Relaxed structures from a DFT study of Ga on Hf's site next to Si on Hf's site in HfZrO4 (Pc); polar orthorhombic phase, Hf and Zr in alternate (001) planes

They can include metastable forms, forms that only their symmetry keeps from distorting, and reference structures, such as a clean host or a free molecule. Many lattices were held, and may come from another functional. Learned potentials proposed many of the starting structures, and made any amorphous part.

A supercell with the defect (1 Ga, 22 Hf, 96 O, 1 Si and 24 Zr atoms, charge -1), relaxed in r2SCAN:
144
Lattice="-5.2731 -10.1022 5.0861 -5.25 5.0511 -10.1482 5.2808 -5.0511 -10.1641" pbc="T T T"
Zr -0.119 -1.148 -17.813
O -1.398 0.181 -16.552
O -1.434 -4.875 -16.458
O -0.705 -2.195 -15.975
Hf -2.432 -1.15 -15.254
Hf -2.434 -6.237 -15.189
Hf 0.184 -3.858 -15.225
Ga -4.86 -8.932 -15.053
O -3.804 -0.171 -13.969
O -1.176 0.202 -14.003
O -3.752 -5.204 -13.919
O -1.144 -4.857 -13.928
O -1.912 -2.173 -13.463
O -4.516 -7.886 -13.419
O -1.893 -7.217 -13.413
O 0.731 -2.867 -13.448
O -4.483 -2.811 -13.407
Zr 2.511 -3.905 -12.751
Zr -2.75 -8.901 -12.654
Zr -5.374 -6.189 -12.677
Zr -0.124 -6.229 -12.655
Zr -0.149 -1.169 -12.713
Zr -2.79 1.196 -12.693
Zr -2.723 -3.838 -12.644
O 3.673 -5.078 -11.575
O -4.041 -10.277 -11.396
O -4.058 -5.223 -11.377
O 1.153 -5.128 -11.391
O -1.436 -4.877 -11.36
O -4.082 -0.167 -11.395
O -1.514 0.155 -11.421
O -1.41 -9.9 -11.322
O -6.043 -7.302 -10.988
O -3.368 -7.872 -10.891
O -0.727 -7.259 -10.856
O -3.362 -2.846 -10.862
O 2.007 -2.728 -10.899
O -0.72 -2.205 -10.906
O -3.38 2.232 -10.893
O -5.984 -2.198 -10.848
Hf -5.069 -8.915 -10.16
Hf 2.81 -6.223 -10.16
Hf -2.486 -1.165 -10.153
Hf -2.448 -11.298 -10.125
Hf 0.172 -8.934 -10.113
Hf -2.452 -6.247 -10.1
Hf -5.097 -3.874 -10.122
Hf 0.165 -3.831 -10.115
Hf -5.106 1.169 -10.135
O 4.159 -4.836 -9.015
O -3.798 -10.288 -8.895
O -3.799 -5.209 -8.857
O 1.493 -5.195 -8.883
O -1.154 -4.871 -8.865
O -3.849 -0.198 -8.874
O -6.471 0.194 -8.854
O -1.263 0.209 -8.903
O -6.435 -4.885 -8.848
O -1.164 -9.904 -8.726
O -1.881 -12.33 -8.404
O -4.514 -7.899 -8.396
O 0.747 -7.895 -8.376
O -7.16 -7.248 -8.369
O 3.357 -7.216 -8.352
O -1.898 -2.191 -8.387
O -4.549 2.19 -8.362
O -1.928 -7.254 -8.33
O -4.551 -2.867 -8.329
O 0.74 -2.869 -8.347
O -7.187 -2.189 -8.331
Zr 2.524 -3.821 -7.668
Zr -0.12 -1.138 -7.669
Zr -0.127 -11.36 -7.586
Zr 2.479 -8.897 -7.594
Zr -5.396 -6.253 -7.584
Zr -0.155 -6.256 -7.602
Zr -8.063 -3.865 -7.55
Zr -2.765 -3.848 -7.586
Zr -5.424 -1.186 -7.591
Zr -2.793 1.19 -7.615
Zr -2.813 -8.993 -7.491
O -4.287 -10.077 -6.464
O -1.391 0.192 -6.361
O 1.105 -10.253 -6.285
O -4.048 -5.236 -6.299
O 1.226 -5.228 -6.347
O -6.686 -4.867 -6.291
O -1.409 -4.911 -6.311
O -4.051 -0.166 -6.324
O -9.377 -5.176 -6.249
O -1.714 -10.514 -6.132
O -0.659 -12.679 -5.865
O -0.782 -7.391 -5.868
O 1.922 -2.842 -5.861
O -0.727 -2.219 -5.851
O -3.363 -7.892 -5.773
O 1.91 -7.879 -5.799
O -6.016 -7.253 -5.807
O -8.598 -2.819 -5.779
O -3.359 -2.846 -5.804
O -5.975 -2.192 -5.772
O -3.354 2.206 -5.797
Si -2.014 -11.93 -5.259
Hf 0.184 -3.858 -5.088
Hf -2.424 -1.178 -5.095
Hf -5.12 -8.935 -5.04
Hf 0.211 -8.892 -4.952
Hf -7.731 -6.225 -5.049
Hf -2.468 -6.231 -5.044
Hf -5.087 -3.871 -5.048
O -1.173 0.177 -3.855
O -3.939 -10.236 -3.784
O -9.045 -5.221 -3.751
O -3.808 -5.207 -3.787
O -6.441 -4.854 -3.76
O -1.177 -4.868 -3.809
O -3.814 -0.211 -3.811
O -1.089 -9.791 -3.676
O -1.907 -12.218 -3.621
O -4.54 -7.856 -3.282
O -7.195 -7.219 -3.259
O -1.915 -7.224 -3.278
O -4.564 -2.864 -3.262
O 0.707 -2.849 -3.312
O -1.913 -2.209 -3.338
Zr -2.79 -8.98 -2.599
Zr -5.403 -6.232 -2.502
Zr -0.174 -6.219 -2.519
Zr -2.779 -3.836 -2.521
Zr -0.16 -1.156 -2.493
O -4.038 -10.308 -1.227
O -1.441 -9.934 -1.21
O -4.064 -5.224 -1.211
O -1.452 -4.882 -1.236
O -3.362 -7.902 -0.751
O -5.992 -7.251 -0.719
O -3.413 -2.817 -0.744
O -0.764 -2.256 -0.737
Hf -2.473 -11.275 0.024
Hf -5.074 -8.926 -0.013
Hf -2.484 -6.25 0.017
O -3.823 -10.286 1.311
O -3.838 -5.244 1.313
O -4.539 -7.915 1.758
